Relaxed point defects in Sc2Fe3Si5 (P4/mnc)

Each is one defect in a periodic cell, named by the atoms that it adds and removes. Nearby atoms may have rearranged, and its site needn't be the most stable one. Unless it was free, the lattice is the bulk crystal's, which may come from another functional.

One Sc vacancy (Fe24Sc15Si40, net moment 1.9 μB), relaxed in r2SCAN:
79
Lattice="0 0 10.4887 -10.0918 0 -5.2443 0 -10.0918 5.2443" pbc="T T T"
Fe -8.849 -1.45 -2.632
Si -6.861 -0.262 -2.627
Si -8.314 -3.29 -1.289
Fe -5.039 -0.003 -1.309
Si -8.313 -5.535 0
Fe -6.508 -3.821 0
Fe -3.804 -3.585 0
Si -5.324 -1.836 0
Sc -7.703 -0.71 0
Si -10.07 -9.99 1.297
Si -6.928 -8.284 1.272
Si -5.045 -5.045 1.317
Si -8.314 -3.29 1.289
Si -3.265 -1.788 1.32
Fe -5.039 -0.003 1.309
Si -9.78 -6.947 2.494
Sc -4.362 -7.441 2.594
Sc -7.429 -5.736 2.624
Sc -2.662 -4.339 2.615
Si -0.275 -3.185 2.612
Sc -5.745 -2.656 2.617
Fe -8.849 -1.45 2.632
Fe -1.449 -1.227 2.609
Si -6.861 -0.262 2.627
Fe -8.62 -8.872 2.71
Si -6.812 -8.308 3.942
Si -1.82 -6.821 3.851
Fe -10.082 -5.059 3.931
Si -5.03 -5.05 3.929
Fe -0.008 -5.038 3.926
Si -8.285 -3.239 3.938
Si -3.265 -1.792 3.917
Fe -5.037 -0.016 3.936
Si -0.009 -0.014 3.963
Sc -2.383 -9.396 5.244
Si -4.756 -8.275 5.244
Sc -9.397 -7.697 5.244
Fe -6.259 -6.506 5.244
Fe -3.558 -6.321 5.244
Si -8.23 -5.327 5.244
Si -1.835 -4.797 5.244
Fe -6.487 -3.814 5.244
Fe -3.791 -3.598 5.244
Sc -0.723 -2.396 5.244
Si -5.314 -1.835 5.244
Sc -7.696 -0.686 5.244
Si -6.812 -8.308 6.547
Si -0.009 -0.014 6.526
Si -1.82 -6.821 6.638
Fe -10.082 -5.059 6.557
Si -5.03 -5.05 6.559
Fe -0.008 -5.038 6.562
Si -8.285 -3.239 6.551
Si -3.265 -1.792 6.572
Fe -5.037 -0.016 6.553
Fe -8.62 -8.872 7.778
Si -3.22 -9.814 7.867
Fe -1.247 -8.647 7.902
Sc -4.362 -7.441 7.894
Sc -7.429 -5.736 7.865
Sc -2.662 -4.339 7.873
Si -0.275 -3.185 7.876
Sc -5.745 -2.656 7.872
Fe -1.449 -1.227 7.879
Si -9.78 -6.947 7.995
Si -10.07 -9.99 9.191
Si -6.928 -8.284 9.217
Si -1.797 -6.813 9.156
Si -5.045 -5.045 9.172
Si -3.265 -1.788 9.169
Sc -2.413 -9.378 10.489
Si -4.807 -8.276 10.489
Fe -6.268 -6.5 10.489
Fe -3.591 -6.285 10.489
Si -1.841 -4.76 10.489
Sc -0.691 -2.338 10.489
Si -1.797 -6.813 11.821
Si -3.22 -9.814 13.11
Fe -1.247 -8.647 13.075

One Fe vacancy (Fe23Sc16Si40, net moment 0.6 μB), relaxed in r2SCAN:
79
Lattice="0 0 10.4887 -10.0918 0 -5.2443 0 -10.0918 5.2443" pbc="T T T"
Si -10.088 0 -3.95
Fe -8.847 -1.447 -2.636
Si -6.864 -0.247 -2.644
Si -8.306 -3.248 -1.307
Fe -5.046 -0.004 -1.312
Sc -9.406 -7.708 0
Si -8.263 -5.314 0
Fe -6.51 -3.842 0
Fe -3.826 -3.616 0
Si -5.331 -1.841 0
Sc -7.708 -0.695 0
Si -6.843 -8.218 1.281
Si -5.095 -5.13 1.276
Si -8.306 -3.248 1.307
Si -3.262 -1.797 1.302
Fe -5.046 -0.004 1.312
Fe -8.641 -8.837 2.602
Sc -4.357 -7.445 2.635
Si -9.834 -6.869 2.628
Sc -2.67 -4.358 2.604
Si -0.273 -3.214 2.617
Sc -5.738 -2.667 2.609
Fe -8.847 -1.447 2.636
Fe -1.455 -1.243 2.613
Si -6.864 -0.247 2.644
Sc -7.445 -5.758 2.666
Si -10.088 -10.089 3.927
Si -5.044 -5.05 3.929
Fe -10.087 -5.04 3.932
Fe -0.002 -5.031 3.93
Si -8.294 -3.256 3.924
Si -3.251 -1.783 3.938
Si -10.088 0 3.95
Fe -5.024 -0.003 3.942
Si -6.873 -8.328 3.982
Si -1.777 -6.846 3.96
Sc -2.394 -9.408 5.244
Si -4.781 -8.267 5.244
Sc -9.385 -7.709 5.244
Fe -6.283 -6.49 5.244
Fe -3.593 -6.285 5.244
Si -8.266 -5.312 5.244
Si -1.829 -4.767 5.244
Fe -6.501 -3.8 5.244
Fe -3.8 -3.586 5.244
Sc -0.679 -2.389 5.244
Si -5.32 -1.824 5.244
Sc -7.691 -0.669 5.244
Si -6.873 -8.328 6.506
Si -1.777 -6.846 6.529
Fe -5.024 -0.003 6.547
Si -10.088 -10.089 6.562
Si -5.044 -5.05 6.559
Fe -10.087 -5.04 6.557
Fe -0.002 -5.031 6.559
Si -8.294 -3.256 6.565
Si -3.251 -1.783 6.55
Fe -1.242 -8.638 7.848
Sc -7.445 -5.758 7.822
Si -3.217 -9.82 7.864
Fe -8.641 -8.837 7.887
Sc -4.357 -7.445 7.854
Si -9.834 -6.869 7.861
Sc -2.67 -4.358 7.884
Si -0.273 -3.214 7.872
Sc -5.738 -2.667 7.88
Fe -1.455 -1.243 7.875
Si -6.843 -8.218 9.208
Si -1.765 -6.866 9.208
Si -5.095 -5.13 9.213
Si -3.262 -1.797 9.187
Sc -2.377 -9.389 10.489
Si -4.763 -8.242 10.489
Fe -3.593 -6.294 10.489
Si -1.826 -4.777 10.489
Sc -0.687 -2.39 10.489
Si -1.765 -6.866 11.77
Si -3.217 -9.82 13.113
Fe -1.242 -8.638 13.13

One Si vacancy (Fe24Sc16Si39, net moment 2 μB), relaxed in r2SCAN:
79
Lattice="0 0 10.4887 -10.0918 0 -5.2443 0 -10.0918 5.2443" pbc="T T T"
Fe -8.845 -1.453 -2.615
Si -6.86 -0.28 -2.621
Si -8.246 -3.225 -1.291
Si -10.081 -0.007 -1.298
Fe -5.043 -0.002 -1.309
Fe -6.444 -3.812 -0.105
Sc -9.339 -7.665 -0.002
Fe -3.775 -3.588 -0.022
Si -5.325 -1.836 -0.005
Sc -7.679 -0.666 0.004
Si -8.233 -5.175 0.077
Si -6.817 -8.303 1.317
Si -5.071 -5.008 1.308
Si -3.248 -1.789 1.302
Si -10.054 -0.025 1.314
Fe -5.048 -0.002 1.311
Si -0.004 -0.004 1.307
Fe -8.629 -8.87 2.619
Sc -4.363 -7.425 2.61
Si -9.818 -6.956 2.636
Sc -7.441 -5.767 2.632
Sc -2.658 -4.338 2.602
Si -0.252 -3.215 2.63
Sc -5.712 -2.633 2.618
Fe -1.451 -1.251 2.64
Si -6.882 -0.279 2.627
Fe -8.858 -1.399 2.727
Si -6.833 -8.308 3.931
Si -1.809 -6.843 3.933
Fe -10.087 -5.065 3.859
Si -5.053 -5.036 3.92
Si -8.27 -3.2 3.913
Si -3.262 -1.788 3.935
Fe -0.019 -5.041 4.007
Sc -2.397 -9.408 5.245
Si -4.782 -8.272 5.24
Fe -6.297 -6.497 5.227
Fe -3.617 -6.302 5.238
Si -8.261 -5.298 5.237
Si -1.91 -4.772 5.23
Fe -6.499 -3.799 5.237
Fe -3.824 -3.583 5.248
Sc -0.721 -2.395 5.234
Si -5.326 -1.814 5.243
Sc -9.384 -7.704 5.264
Sc -7.7 -0.671 5.252
Si -3.257 -1.771 6.55
Si -6.835 -8.294 6.565
Si -1.828 -6.874 6.555
Fe -0.09 -5.136 6.555
Fe -10.083 -5.037 6.555
Si -5.05 -5.05 6.559
Si -8.292 -3.246 6.555
Si -0.129 -3.187 7.79
Si -3.226 -9.828 7.87
Fe -8.634 -8.821 7.888
Fe -1.256 -8.663 7.873
Sc -4.362 -7.443 7.866
Si -9.826 -6.863 7.875
Sc -7.439 -5.748 7.888
Sc -2.619 -4.293 7.869
Sc -5.717 -2.654 7.858
Fe -1.449 -1.232 7.865
Fe -5.048 -10.089 9.176
Si -6.818 -8.296 9.174
Si -1.797 -6.855 9.178
Si -5.02 -5.051 9.153
Si -3.25 -1.772 9.181
Sc -2.379 -9.409 10.501
Si -4.761 -8.262 10.487
Fe -6.278 -6.495 10.49
Fe -3.586 -6.28 10.49
Si -1.817 -4.78 10.48
Sc -0.702 -2.393 10.468
Fe -5.038 -10.084 11.8
Si -1.792 -6.838 11.8
Si -3.216 -9.807 13.113
Fe -1.234 -8.632 13.109
Si -0.005 -10.066 14.446
